Relaxed structures from a DFT study of cyclo[CCH2CH2CHCHCH2CH2CH] adsorbed on Ir(111) precovered with 5.0 O per nm²

They can include metastable forms and reference structures, such as a clean host or a free molecule. Learned potentials proposed many of the starting structures, and made any amorphous part.

A slab (C8H11Ir150O8), relaxed in rev-vdW-DF2 with the first 100 atoms held:
177
Lattice="13.643 0 0 -6.8215 11.8152 0 0 0 27.5" pbc="T T F"
Ir 1.364 0.788 6
Ir 4.093 0.788 6
Ir 6.821 0.788 6
Ir 9.55 0.788 6
Ir 12.279 0.788 6
Ir 0 3.151 6
Ir 2.729 3.151 6
Ir 5.457 3.151 6
Ir 8.186 3.151 6
Ir 10.914 3.151 6
Ir -1.364 5.514 6
Ir 1.364 5.514 6
Ir 4.093 5.514 6
Ir 6.822 5.514 6
Ir 9.55 5.514 6
Ir -2.729 7.877 6
Ir 0 7.877 6
Ir 2.729 7.877 6
Ir 5.457 7.877 6
Ir 8.186 7.877 6
Ir -4.093 10.24 6
Ir -1.364 10.24 6
Ir 1.364 10.24 6
Ir 4.093 10.24 6
Ir 6.822 10.24 6
Ir 0 0 8.228
Ir 2.729 0 8.228
Ir 5.457 0 8.228
Ir 8.186 0 8.228
Ir 10.914 0 8.228
Ir -1.364 2.363 8.228
Ir 1.364 2.363 8.228
Ir 4.093 2.363 8.228
Ir 6.822 2.363 8.228
Ir 9.55 2.363 8.228
Ir -2.729 4.726 8.228
Ir 0 4.726 8.228
Ir 2.729 4.726 8.228
Ir 5.457 4.726 8.228
Ir 8.186 4.726 8.228
Ir -4.093 7.089 8.228
Ir -1.364 7.089 8.228
Ir 1.364 7.089 8.228
Ir 4.093 7.089 8.228
Ir 6.821 7.089 8.228
Ir -5.457 9.452 8.228
Ir -2.729 9.452 8.228
Ir 0 9.452 8.228
Ir 2.729 9.452 8.228
Ir 5.457 9.452 8.228
Ir 0 1.575 10.456
Ir 2.729 1.575 10.456
Ir 5.457 1.575 10.456
Ir 8.186 1.575 10.456
Ir 10.914 1.575 10.456
Ir -1.364 3.938 10.456
Ir 1.364 3.938 10.456
Ir 4.093 3.938 10.456
Ir 6.822 3.938 10.456
Ir 9.55 3.938 10.456
Ir -2.729 6.301 10.456
Ir 0 6.301 10.456
Ir 2.729 6.301 10.456
Ir 5.457 6.301 10.456
Ir 8.186 6.301 10.456
Ir -4.093 8.665 10.456
Ir -1.364 8.665 10.456
Ir 1.364 8.665 10.456
Ir 4.093 8.665 10.456
Ir 6.821 8.665 10.456
Ir -5.457 11.027 10.456
Ir -2.729 11.027 10.456
Ir 0 11.027 10.456
Ir 2.729 11.027 10.456
Ir 5.457 11.027 10.456
Ir 1.364 0.788 12.684
Ir 4.093 0.788 12.684
Ir 6.821 0.788 12.684
Ir 9.55 0.788 12.684
Ir 12.279 0.788 12.684
Ir 0 3.151 12.684
Ir 2.729 3.151 12.684
Ir 5.457 3.151 12.684
Ir 8.186 3.151 12.684
Ir 10.914 3.151 12.684
Ir -1.364 5.514 12.684
Ir 1.364 5.514 12.684
Ir 4.093 5.514 12.684
Ir 6.822 5.514 12.684
Ir 9.55 5.514 12.684
Ir -2.729 7.877 12.684
Ir 0 7.877 12.684
Ir 2.729 7.877 12.684
Ir 5.457 7.877 12.684
Ir 8.186 7.877 12.684
Ir -4.093 10.24 12.684
Ir -1.364 10.24 12.684
Ir 1.364 10.24 12.684
Ir 4.093 10.24 12.684
Ir 6.822 10.24 12.684
Ir 0.014 0.008 14.895
Ir 5.448 0.008 14.911
Ir 10.923 0.006 14.923
Ir 1.352 2.361 14.92
Ir 4.086 2.362 14.884
Ir 6.83 2.359 14.896
Ir 9.544 2.362 14.871
Ir 12.273 2.356 14.917
Ir -0.013 4.726 14.919
Ir 2.737 4.711 14.896
Ir 5.46 4.738 14.902
Ir 8.186 4.724 14.928
Ir 10.91 4.727 14.88
Ir -1.347 7.1 14.939
Ir 1.364 7.093 14.876
Ir 4.074 7.081 14.904
Ir 6.82 7.085 14.872
Ir 9.547 7.084 14.88
Ir -2.739 9.44 14.931
Ir 5.471 9.443 14.903
Ir -5.463 9.477 14.927
Ir -0.006 9.455 14.873
Ir 2.733 9.454 14.922
Ir -4.093 11.814 14.931
Ir 1.347 11.799 14.908
Ir 8.16 1.545 17.123
Ir -0.004 1.574 17.146
Ir 2.74 1.625 17.114
Ir 5.481 1.608 17.08
Ir -1.378 3.94 17.11
Ir 1.368 3.92 17.095
Ir 4.115 3.948 17.115
Ir 6.862 3.962 17.136
Ir -2.731 6.299 17.069
Ir 2.728 6.264 17.116
Ir 5.42 6.306 17.121
Ir -4.117 8.625 17.086
Ir 4.031 8.672 17.126
Ir -0.05 11.039 17.103
Ir 2.7 10.972 17.127
Ir 5.467 11.023 17.061
Ir 10.928 1.556 17.173
Ir 9.497 3.974 17.166
Ir -0.056 6.242 17.213
Ir 8.194 6.227 17.162
Ir -1.437 8.634 17.21
Ir 1.432 8.7 17.161
Ir 6.842 8.676 17.184
Ir -2.82 11.047 17.234
Ir -5.493 11.084 17.364
O 9.498 0.724 18.433
O 5.473 3.173 18.446
O 10.891 3.217 18.44
O 0.074 7.911 18.405
O 5.372 7.883 18.435
O 1.402 5.452 18.459
O 8.224 7.791 18.457
O -1.356 10.278 18.464
C -4.049 11.448 18.871
C 2.992 1.083 19.149
H 6.026 10.898 19.104
C -0.063 1.076 19.248
C 7.038 11.409 19.205
H 4.065 1.225 19.373
H 12.512 1.246 19.46
H -4.104 9.493 19.806
H 0.502 3.031 19.864
C -4.337 10.539 20.045
C 0.729 1.994 20.159
C 2.245 1.802 20.262
C -5.857 10.681 20.346
H 2.724 2.786 20.39
H 7.354 9.677 20.462
H -3.719 10.83 20.912
H 2.479 1.243 21.189
H 0.299 1.888 21.174
H -6.033 11.224 21.29

A slab (C8H11Ir150O8), relaxed in rev-vdW-DF2 with the first 100 atoms held:
177
Lattice="13.643 0 0 -6.8215 11.8152 0 0 0 27.5" pbc="T T F"
Ir 1.364 0.788 6
Ir 4.093 0.788 6
Ir 6.821 0.788 6
Ir 9.55 0.788 6
Ir 12.279 0.788 6
Ir 0 3.151 6
Ir 2.729 3.151 6
Ir 5.457 3.151 6
Ir 8.186 3.151 6
Ir 10.914 3.151 6
Ir -1.364 5.514 6
Ir 1.364 5.514 6
Ir 4.093 5.514 6
Ir 6.822 5.514 6
Ir 9.55 5.514 6
Ir -2.729 7.877 6
Ir 0 7.877 6
Ir 2.729 7.877 6
Ir 5.457 7.877 6
Ir 8.186 7.877 6
Ir -4.093 10.24 6
Ir -1.364 10.24 6
Ir 1.364 10.24 6
Ir 4.093 10.24 6
Ir 6.822 10.24 6
Ir 0 0 8.228
Ir 2.729 0 8.228
Ir 5.457 0 8.228
Ir 8.186 0 8.228
Ir 10.914 0 8.228
Ir -1.364 2.363 8.228
Ir 1.364 2.363 8.228
Ir 4.093 2.363 8.228
Ir 6.822 2.363 8.228
Ir 9.55 2.363 8.228
Ir -2.729 4.726 8.228
Ir 0 4.726 8.228
Ir 2.729 4.726 8.228
Ir 5.457 4.726 8.228
Ir 8.186 4.726 8.228
Ir -4.093 7.089 8.228
Ir -1.364 7.089 8.228
Ir 1.364 7.089 8.228
Ir 4.093 7.089 8.228
Ir 6.821 7.089 8.228
Ir -5.457 9.452 8.228
Ir -2.729 9.452 8.228
Ir 0 9.452 8.228
Ir 2.729 9.452 8.228
Ir 5.457 9.452 8.228
Ir 0 1.575 10.456
Ir 2.729 1.575 10.456
Ir 5.457 1.575 10.456
Ir 8.186 1.575 10.456
Ir 10.914 1.575 10.456
Ir -1.364 3.938 10.456
Ir 1.364 3.938 10.456
Ir 4.093 3.938 10.456
Ir 6.822 3.938 10.456
Ir 9.55 3.938 10.456
Ir -2.729 6.301 10.456
Ir 0 6.301 10.456
Ir 2.729 6.301 10.456
Ir 5.457 6.301 10.456
Ir 8.186 6.301 10.456
Ir -4.093 8.665 10.456
Ir -1.364 8.665 10.456
Ir 1.364 8.665 10.456
Ir 4.093 8.665 10.456
Ir 6.821 8.665 10.456
Ir -5.457 11.027 10.456
Ir -2.729 11.027 10.456
Ir 0 11.027 10.456
Ir 2.729 11.027 10.456
Ir 5.457 11.027 10.456
Ir 1.364 0.788 12.684
Ir 4.093 0.788 12.684
Ir 6.821 0.788 12.684
Ir 9.55 0.788 12.684
Ir 12.279 0.788 12.684
Ir 0 3.151 12.684
Ir 2.729 3.151 12.684
Ir 5.457 3.151 12.684
Ir 8.186 3.151 12.684
Ir 10.914 3.151 12.684
Ir -1.364 5.514 12.684
Ir 1.364 5.514 12.684
Ir 4.093 5.514 12.684
Ir 6.822 5.514 12.684
Ir 9.55 5.514 12.684
Ir -2.729 7.877 12.684
Ir 0 7.877 12.684
Ir 2.729 7.877 12.684
Ir 5.457 7.877 12.684
Ir 8.186 7.877 12.684
Ir -4.093 10.24 12.684
Ir -1.364 10.24 12.684
Ir 1.364 10.24 12.684
Ir 4.093 10.24 12.684
Ir 6.822 10.24 12.684
Ir 2.726 0.008 14.884
Ir 8.191 0.009 14.932
Ir 13.634 0.002 14.926
Ir 12.275 2.344 14.924
Ir 1.356 2.376 14.899
Ir 4.083 2.364 14.909
Ir 6.837 2.361 14.932
Ir 9.551 2.362 14.875
Ir -0.015 4.725 14.873
Ir 2.718 4.715 14.897
Ir 5.461 4.713 14.9
Ir 8.193 4.728 14.869
Ir 10.911 4.717 14.929
Ir -4.093 7.101 14.917
Ir -1.361 7.106 14.907
Ir 1.367 7.085 14.897
Ir 4.091 7.079 14.938
Ir 6.816 7.086 14.895
Ir -2.725 9.447 14.908
Ir -0.015 9.449 14.902
Ir -5.447 9.465 14.911
Ir 2.723 9.468 14.906
Ir 5.46 9.453 14.88
Ir -1.364 11.805 14.907
Ir 4.091 11.813 14.877
Ir -2.703 6.255 17.046
Ir 2.761 1.6 17.134
Ir 5.417 1.597 17.053
Ir 10.912 1.551 17.131
Ir -1.448 3.922 17.13
Ir 4.069 3.86 17.142
Ir 9.594 3.957 17.142
Ir -0.023 6.339 17.097
Ir 8.208 6.341 17.104
Ir 1.356 8.647 17.058
Ir 4.095 8.658 17.109
Ir 6.857 8.68 17.055
Ir -5.458 11 17.11
Ir -2.749 11.037 17.115
Ir -0.023 10.952 17.139
Ir 5.476 10.998 17.141
Ir -0.08 1.515 17.198
Ir 8.107 1.511 17.223
Ir 1.352 3.941 17.201
Ir 6.803 3.921 17.195
Ir 2.715 6.358 17.178
Ir 5.468 6.383 17.188
Ir -4.091 8.677 17.171
Ir 2.667 10.979 17.212
Ir -1.405 8.669 17.375
O 1.425 0.753 18.429
O -0.108 3.165 18.438
O 8.25 3.173 18.431
O 4.09 5.437 18.406
O 6.871 5.578 18.435
O 9.579 0.791 18.453
O 1.296 5.599 18.46
O 4.136 10.19 18.451
C -0.922 10.215 18.843
C -2.091 11.095 19.125
H -2.247 6.829 19.178
H 5.116 0.31 19.294
C -2.2 7.947 19.253
C -3.628 8.436 19.279
H -4.304 7.596 19.512
H 0.716 9.1 19.699
H -5.018 9.94 19.874
C -0.276 9.481 19.996
C -4.011 9.606 20.168
C -3.071 10.819 20.255
C -1.198 8.292 20.375
H -3.684 11.725 20.383
H -0.574 7.406 20.568
H -0.123 10.171 20.846
H -4.133 9.201 21.192
H -2.461 10.745 21.176
H -1.756 8.499 21.303

A slab (C8H11Ir150O8), relaxed in rev-vdW-DF2 with the first 100 atoms held:
177
Lattice="13.643 0 0 -6.8215 11.8152 0 0 0 27.5" pbc="T T F"
Ir 1.364 0.788 6
Ir 4.093 0.788 6
Ir 6.821 0.788 6
Ir 9.55 0.788 6
Ir 12.279 0.788 6
Ir 0 3.151 6
Ir 2.729 3.151 6
Ir 5.457 3.151 6
Ir 8.186 3.151 6
Ir 10.914 3.151 6
Ir -1.364 5.514 6
Ir 1.364 5.514 6
Ir 4.093 5.514 6
Ir 6.822 5.514 6
Ir 9.55 5.514 6
Ir -2.729 7.877 6
Ir 0 7.877 6
Ir 2.729 7.877 6
Ir 5.457 7.877 6
Ir 8.186 7.877 6
Ir -4.093 10.24 6
Ir -1.364 10.24 6
Ir 1.364 10.24 6
Ir 4.093 10.24 6
Ir 6.822 10.24 6
Ir 0 0 8.228
Ir 2.729 0 8.228
Ir 5.457 0 8.228
Ir 8.186 0 8.228
Ir 10.914 0 8.228
Ir -1.364 2.363 8.228
Ir 1.364 2.363 8.228
Ir 4.093 2.363 8.228
Ir 6.822 2.363 8.228
Ir 9.55 2.363 8.228
Ir -2.729 4.726 8.228
Ir 0 4.726 8.228
Ir 2.729 4.726 8.228
Ir 5.457 4.726 8.228
Ir 8.186 4.726 8.228
Ir -4.093 7.089 8.228
Ir -1.364 7.089 8.228
Ir 1.364 7.089 8.228
Ir 4.093 7.089 8.228
Ir 6.821 7.089 8.228
Ir -5.457 9.452 8.228
Ir -2.729 9.452 8.228
Ir 0 9.452 8.228
Ir 2.729 9.452 8.228
Ir 5.457 9.452 8.228
Ir 0 1.575 10.456
Ir 2.729 1.575 10.456
Ir 5.457 1.575 10.456
Ir 8.186 1.575 10.456
Ir 10.914 1.575 10.456
Ir -1.364 3.938 10.456
Ir 1.364 3.938 10.456
Ir 4.093 3.938 10.456
Ir 6.822 3.938 10.456
Ir 9.55 3.938 10.456
Ir -2.729 6.301 10.456
Ir 0 6.301 10.456
Ir 2.729 6.301 10.456
Ir 5.457 6.301 10.456
Ir 8.186 6.301 10.456
Ir -4.093 8.665 10.456
Ir -1.364 8.665 10.456
Ir 1.364 8.665 10.456
Ir 4.093 8.665 10.456
Ir 6.821 8.665 10.456
Ir -5.457 11.027 10.456
Ir -2.729 11.027 10.456
Ir 0 11.027 10.456
Ir 2.729 11.027 10.456
Ir 5.457 11.027 10.456
Ir 1.364 0.788 12.684
Ir 4.093 0.788 12.684
Ir 6.821 0.788 12.684
Ir 9.55 0.788 12.684
Ir 12.279 0.788 12.684
Ir 0 3.151 12.684
Ir 2.729 3.151 12.684
Ir 5.457 3.151 12.684
Ir 8.186 3.151 12.684
Ir 10.914 3.151 12.684
Ir -1.364 5.514 12.684
Ir 1.364 5.514 12.684
Ir 4.093 5.514 12.684
Ir 6.822 5.514 12.684
Ir 9.55 5.514 12.684
Ir -2.729 7.877 12.684
Ir 0 7.877 12.684
Ir 2.729 7.877 12.684
Ir 5.457 7.877 12.684
Ir 8.186 7.877 12.684
Ir -4.093 10.24 12.684
Ir -1.364 10.24 12.684
Ir 1.364 10.24 12.684
Ir 4.093 10.24 12.684
Ir 6.822 10.24 12.684
Ir 2.73 0.013 14.877
Ir 10.908 0.005 14.921
Ir -1.355 2.355 14.904
Ir 1.378 2.386 14.9
Ir 4.099 2.353 14.915
Ir 6.818 2.376 14.892
Ir 9.534 2.356 14.893
Ir -2.732 4.739 14.899
Ir -0.007 4.719 14.891
Ir 2.747 4.733 14.896
Ir 5.46 4.749 14.931
Ir 8.193 4.723 14.898
Ir -4.097 7.105 14.905
Ir -1.347 7.083 14.898
Ir 1.367 7.105 14.9
Ir 6.81 7.074 14.896
Ir 2.726 9.447 14.871
Ir 5.458 9.438 14.883
Ir -5.446 9.459 14.94
Ir -2.728 9.457 14.87
Ir -0.014 9.459 14.925
Ir -1.364 11.805 14.918
Ir 1.373 11.808 14.907
Ir 6.821 11.8 14.925
Ir 4.115 7.072 14.965
Ir 8.178 6.267 17.048
Ir 0.005 1.593 17.099
Ir 5.401 1.559 17.093
Ir 8.171 1.596 17.126
Ir 10.896 1.589 17.109
Ir 2.748 1.652 17.143
Ir -1.374 3.938 17.113
Ir 4.144 3.914 17.145
Ir 9.526 3.938 17.119
Ir 1.346 3.967 17.116
Ir 6.853 3.979 17.148
Ir -2.728 6.297 17.092
Ir -0.005 6.281 17.102
Ir 2.691 6.364 17.108
Ir -1.366 8.634 17.124
Ir 4.082 8.647 17.108
Ir 6.822 8.617 17.067
Ir 1.332 8.658 17.11
Ir -2.728 11.032 17.142
Ir 5.447 11.029 17.103
Ir -4.14 8.619 17.2
Ir -5.535 11.009 17.207
Ir -0.088 10.993 17.194
Ir 2.761 11.079 17.21
Ir 5.361 6.338 17.659
O 1.364 0.877 18.441
O 6.783 0.863 18.438
O 10.9 3.163 18.448
O 1.349 10.191 18.434
O -4.076 10.268 18.435
O 1.338 5.524 18.464
O -2.693 7.822 18.458
O 4.169 10.212 18.473
C 4.913 4.545 18.913
C 6.254 3.967 19.187
H 6.855 8.05 19.276
H 8.351 6.202 19.447
H 6.16 2.901 19.466
C 6.403 7.048 19.461
H 4.579 8.131 19.636
C 4.996 7.122 19.703
H 2.941 4.77 19.755
C 3.987 4.82 20.079
C 7.43 6.128 20.071
C 7.087 4.651 20.267
H 8.027 4.091 20.396
C 4.254 6.218 20.664
H 4.134 4.026 20.832
H 3.299 6.691 20.932
H 7.73 6.564 21.044
H 6.532 4.526 21.217
H 4.85 6.152 21.592

A slab (C8H11Ir150O8), relaxed in rev-vdW-DF2 with the first 100 atoms held:
177
Lattice="13.643 0 0 -6.8215 11.8152 0 0 0 27.5" pbc="T T F"
Ir 1.364 0.788 6
Ir 4.093 0.788 6
Ir 6.821 0.788 6
Ir 9.55 0.788 6
Ir 12.279 0.788 6
Ir 0 3.151 6
Ir 2.729 3.151 6
Ir 5.457 3.151 6
Ir 8.186 3.151 6
Ir 10.914 3.151 6
Ir -1.364 5.514 6
Ir 1.364 5.514 6
Ir 4.093 5.514 6
Ir 6.822 5.514 6
Ir 9.55 5.514 6
Ir -2.729 7.877 6
Ir 0 7.877 6
Ir 2.729 7.877 6
Ir 5.457 7.877 6
Ir 8.186 7.877 6
Ir -4.093 10.24 6
Ir -1.364 10.24 6
Ir 1.364 10.24 6
Ir 4.093 10.24 6
Ir 6.822 10.24 6
Ir 0 0 8.228
Ir 2.729 0 8.228
Ir 5.457 0 8.228
Ir 8.186 0 8.228
Ir 10.914 0 8.228
Ir -1.364 2.363 8.228
Ir 1.364 2.363 8.228
Ir 4.093 2.363 8.228
Ir 6.822 2.363 8.228
Ir 9.55 2.363 8.228
Ir -2.729 4.726 8.228
Ir 0 4.726 8.228
Ir 2.729 4.726 8.228
Ir 5.457 4.726 8.228
Ir 8.186 4.726 8.228
Ir -4.093 7.089 8.228
Ir -1.364 7.089 8.228
Ir 1.364 7.089 8.228
Ir 4.093 7.089 8.228
Ir 6.821 7.089 8.228
Ir -5.457 9.452 8.228
Ir -2.729 9.452 8.228
Ir 0 9.452 8.228
Ir 2.729 9.452 8.228
Ir 5.457 9.452 8.228
Ir 0 1.575 10.456
Ir 2.729 1.575 10.456
Ir 5.457 1.575 10.456
Ir 8.186 1.575 10.456
Ir 10.914 1.575 10.456
Ir -1.364 3.938 10.456
Ir 1.364 3.938 10.456
Ir 4.093 3.938 10.456
Ir 6.822 3.938 10.456
Ir 9.55 3.938 10.456
Ir -2.729 6.301 10.456
Ir 0 6.301 10.456
Ir 2.729 6.301 10.456
Ir 5.457 6.301 10.456
Ir 8.186 6.301 10.456
Ir -4.093 8.665 10.456
Ir -1.364 8.665 10.456
Ir 1.364 8.665 10.456
Ir 4.093 8.665 10.456
Ir 6.821 8.665 10.456
Ir -5.457 11.027 10.456
Ir -2.729 11.027 10.456
Ir 0 11.027 10.456
Ir 2.729 11.027 10.456
Ir 5.457 11.027 10.456
Ir 1.364 0.788 12.684
Ir 4.093 0.788 12.684
Ir 6.821 0.788 12.684
Ir 9.55 0.788 12.684
Ir 12.279 0.788 12.684
Ir 0 3.151 12.684
Ir 2.729 3.151 12.684
Ir 5.457 3.151 12.684
Ir 8.186 3.151 12.684
Ir 10.914 3.151 12.684
Ir -1.364 5.514 12.684
Ir 1.364 5.514 12.684
Ir 4.093 5.514 12.684
Ir 6.822 5.514 12.684
Ir 9.55 5.514 12.684
Ir -2.729 7.877 12.684
Ir 0 7.877 12.684
Ir 2.729 7.877 12.684
Ir 5.457 7.877 12.684
Ir 8.186 7.877 12.684
Ir -4.093 10.24 12.684
Ir -1.364 10.24 12.684
Ir 1.364 10.24 12.684
Ir 4.093 10.24 12.684
Ir 6.822 10.24 12.684
Ir 2.713 -0.001 14.875
Ir 5.471 0.013 14.924
Ir 8.182 0.008 14.873
Ir 10.909 0.005 14.948
Ir 12.274 2.34 14.925
Ir 1.361 2.352 14.931
Ir 4.088 2.364 14.869
Ir 9.548 2.366 14.881
Ir -2.729 4.74 14.903
Ir -0.009 4.703 14.902
Ir 2.732 4.714 14.895
Ir 5.46 4.731 14.87
Ir 8.184 4.712 14.93
Ir -1.356 7.081 14.894
Ir 1.368 7.099 14.899
Ir 4.093 7.077 14.91
Ir 6.819 7.11 14.901
Ir 9.532 7.085 14.899
Ir -0.021 9.443 14.899
Ir -5.458 9.452 14.926
Ir -2.738 9.47 14.899
Ir 2.731 9.475 14.899
Ir 5.468 9.461 14.908
Ir 6.818 11.802 14.922
Ir 6.814 2.371 14.954
Ir 4.088 8.601 17.04
Ir 2.737 1.603 17.099
Ir -1.363 3.947 17.103
Ir 1.393 3.907 17.119
Ir 4.088 3.956 17.134
Ir 9.571 3.974 17.134
Ir -2.713 6.317 17.107
Ir 0.018 6.287 17.116
Ir 2.773 6.29 17.122
Ir 5.431 6.346 17.14
Ir 8.188 6.311 17.109
Ir -1.37 8.637 17.103
Ir -4.095 8.662 17.112
Ir 1.345 8.657 17.093
Ir -2.724 11.024 17.096
Ir -0.023 10.989 17.129
Ir 0.042 1.547 17.168
Ir 5.533 1.509 17.215
Ir 8.175 1.584 17.153
Ir 10.981 1.557 17.205
Ir 6.909 3.921 17.211
Ir 6.848 8.709 17.18
Ir -5.435 11.018 17.227
Ir 2.757 10.981 17.187
Ir 5.439 10.98 17.168
O 4.04 0.757 18.444
O 9.516 0.807 18.44
O 5.423 3.176 18.424
O 1.379 5.505 18.434
O 6.81 5.601 18.444
O 10.94 3.219 18.463
O -2.731 7.879 18.462
O 1.316 10.184 18.455
C -5.644 11.535 19.048
C 0.429 0.973 19.21
H 4.443 9.729 19.239
C 5.425 10.247 19.219
C 6.469 9.146 19.273
H 5.99 8.187 19.533
H 1.113 1.771 19.559
H 12.162 1.659 19.903
H 8.405 8.508 19.951
H -4.16 10.53 20.147
C 12.884 0.879 20.182
C 7.68 9.301 20.183
C -5.251 10.687 20.2
C 5.338 11.33 20.31
H 4.269 11.55 20.449
H -5.461 11.216 21.144
H -0.394 1.166 21.185
H 7.338 9.107 21.217
H 5.667 10.845 21.249
